Relaxed crystal structures

Cs2Sn2O3 (Pnma), relaxed in HSEsol:
{"group": "Pnma", "cell": {"a": 13.962, "b": 6.054, "c": 8.9}, "sites": [["Cs", "4c", 0.0983, 0.25, 0.1503], ["Cs", "4c", 0.3634, 0.25, 0.9471], ["Sn", "4c", 0.1369, 0.25, 0.6957], ["Sn", "4c", 0.3043, 0.25, 0.3954], ["O", "4c", 0.1667, 0.25, 0.473], ["O", "8d", 0.227, 0.5027, 0.7467]]}

Cs2WO4 (Pnma), relaxed in HSEsol:
{"group": "Pnma", "cell": {"a": 8.459, "b": 6.558, "c": 11.575}, "sites": [["Cs", "4c", 0.6707, 0.25, 0.4228], ["Cs", "4c", 0.9983, 0.25, 0.7096], ["W", "4c", 0.2191, 0.25, 0.4201], ["O", "4c", 0.0111, 0.25, 0.4285], ["O", "4c", 0.3011, 0.25, 0.5611], ["O", "8d", 0.2847, 0.0291, 0.3467]]}

Cs2TeO4 (Pnma), relaxed in HSEsol:
{"group": "Pnma", "cell": {"a": 8.446, "b": 6.665, "c": 11.595}, "sites": [["Cs", "4c", 0.67, 0.25, 0.4223], ["Cs", "4c", 1.0033, 0.25, 0.7142], ["Te", "4c", 0.2165, 0.25, 0.4194], ["O", "4c", 0.0044, 0.25, 0.4352], ["O", "4c", 0.3127, 0.25, 0.5591], ["O", "8d", 0.2803, 0.029, 0.3421]]}

CsTlWO4 (Pnma), relaxed in HSEsol:
{"group": "Pnma", "cell": {"a": 8.361, "b": 6.215, "c": 11.677}, "sites": [["Cs", "4c", 0.6882, 0.25, 0.3999], ["Tl", "4c", 1.0135, 0.25, 0.74], ["W", "4c", 0.228, 0.25, 0.4207], ["O", "4c", 0.0383, 0.25, 0.3558], ["O", "4c", 0.2136, 0.25, 0.5726], ["O", "8d", 0.3346, 0.0177, 0.3777]]}

CsRbWO4 (Pnma), relaxed in HSEsol:
{"group": "Pnma", "cell": {"a": 8.298, "b": 6.476, "c": 11.13}, "sites": [["Cs", "4c", 0.6638, 0.25, 0.4234], ["Rb", "4c", 1.0061, 0.25, 0.7123], ["W", "4c", 0.2128, 0.25, 0.4184], ["O", "4c", 0.0032, 0.25, 0.4419], ["O", "4c", 0.3128, 0.25, 0.5593], ["O", "8d", 0.2699, 0.0268, 0.3371]]}

CsBaTaO4 (Pnma), relaxed in HSEsol:
{"group": "Pnma", "cell": {"a": 8.032, "b": 6.33, "c": 10.717}, "sites": [["Cs", "4c", 0.6562, 0.25, 0.4198], ["Ba", "4c", 1.0038, 0.25, 0.7087], ["Ta", "4c", 0.2194, 0.25, 0.4187], ["O", "4c", 0.9969, 0.25, 0.4491], ["O", "4c", 0.3159, 0.25, 0.5752], ["O", "8d", 0.2753, 0.008, 0.3308]]}

CsBaTaO4 (Pnma), relaxed in HSEsol:
{"group": "Pnma", "cell": {"a": 14.202, "b": 5.712, "c": 5.757}, "sites": [["Cs", "4c", 0.4152, 0.25, 0.4932], ["Ba", "4c", 0.1094, 0.25, 0.4988], ["Ta", "4c", 0.2515, 0.25, -0.0012], ["O", "4c", 0.39, 0.25, -0.0113], ["O", "4c", 0.1192, 0.25, 0.9451], ["O", "8d", 0.2444, 0.004, 0.2319]]}

CsPbTaO4 (Pnma), relaxed in HSEsol:
{"group": "Pnma", "cell": {"a": 8.414, "b": 6.014, "c": 11.064}, "sites": [["Cs", "4c", 0.6635, 0.25, 0.4057], ["Pb", "4c", 0.0634, 0.25, 0.732], ["Ta", "4c", 0.2122, 0.25, 0.4132], ["O", "4c", 0.0054, 0.25, 0.3729], ["O", "4c", 0.2426, 0.25, 0.581], ["O", "8d", 0.308, 0.9992, 0.3496]]}

CsPbAsO4 (Pnma), relaxed in HSEsol:
{"group": "Pnma", "cell": {"a": 8.155, "b": 5.674, "c": 10.632}, "sites": [["Cs", "4c", 0.6369, 0.25, 0.4253], ["Pb", "4c", 0.0653, 0.25, 0.6987], ["As", "4c", 0.1987, 0.25, 0.3947], ["O", "4c", 0.9951, 0.25, 0.3885], ["O", "4c", 0.2628, 0.25, 0.5478], ["O", "8d", 0.275, 0.0054, 0.327]]}

CsLuGeO4 (Pnma), relaxed in HSEsol:
{"group": "Pnma", "cell": {"a": 9.365, "b": 6.005, "c": 10.618}, "sites": [["Cs", "4c", 0.5243, 0.25, 0.3357], ["Lu", "4c", -0.1727, 0.25, 0.6002], ["Ge", "4c", 0.2254, 0.25, 0.5606], ["O", "4c", 1.0415, 0.25, 0.5686], ["O", "4c", 0.3043, 0.25, 0.7081], ["O", "8d", 0.2836, 0.0156, 0.4781]]}

CsLaHfO4 (Pnma), relaxed in HSEsol:
{"group": "Pnma", "cell": {"a": 13.089, "b": 5.829, "c": 5.902}, "sites": [["Cs", "4c", 0.416, 0.25, 0.4883], ["La", "4c", 0.1043, 0.25, 0.4927], ["Hf", "4c", 0.2553, 0.25, -0.0138], ["O", "4c", 0.4196, 0.25, 0.0082], ["O", "4c", 0.1135, 0.25, 0.8603], ["O", "8d", 0.2239, 0.0202, 0.251]]}

CsTlWO4 (Pnma), relaxed in HSEsol:
{"group": "Pnma", "cell": {"a": 10.078, "b": 6.236, "c": 10.302}, "sites": [["Cs", "4c", 0.0071, 0.25, 0.8339], ["Tl", "4c", 0.1713, 0.25, 0.3986], ["W", "4c", 0.8137, 0.25, 0.4291], ["O", "4c", 0.8901, 0.25, 0.275], ["O", "4c", 0.9373, 0.25, 0.5503], ["O", "8d", 0.7133, 0.0185, 0.4504]]}

CsTlWO4 (P3m1), relaxed in HSEsol:
{"group": "P3m1", "cell": {"a": 6.417, "c": 8.388}, "sites": [["Tl", "1a", 0, 0, 0], ["Cs", "1a", 0, 0, 0.4949], ["Cs", "1b", "1/3", "2/3", 0.8363], ["Tl", "1c", "2/3", "1/3", 0.1947], ["W", "1b", "1/3", "2/3", 0.2902], ["W", "1c", "2/3", "1/3", 0.6916], ["O", "1b", "1/3", "2/3", 0.499], ["O", "1c", "2/3", "1/3", 0.4791], ["O", "3d", 0.1836, 0.8164, 0.2169], ["O", "3d", 0.8153, 0.1847, 0.7649]]}

CsTlWO4 (Cm), relaxed in HSEsol:
{"group": "Cm", "cell": {"a": 11.053, "b": 6.542, "c": 8.365, "beta": 89.19}, "sites": [["Tl", "2a", 0, 0, 0], ["Cs", "2a", 0.0212, 0, 0.4982], ["Cs", "2a", 0.3338, 0, 0.8285], ["Tl", "2a", 0.6493, 0, 0.1964], ["W", "2a", 0.345, 0, 0.2866], ["W", "2a", 0.6683, 0, 0.6971], ["O", "2a", 0.3073, 0, 0.4907], ["O", "2a", 0.2106, 0, 0.1735], ["O", "4b", 0.4353, 0.2153, 0.2351], ["O", "2a", 0.6508, 0, 0.4861], ["O", "2a", 0.8223, 0, 0.749], ["O", "4b", 0.5982, 0.2195, 0.7794]]}
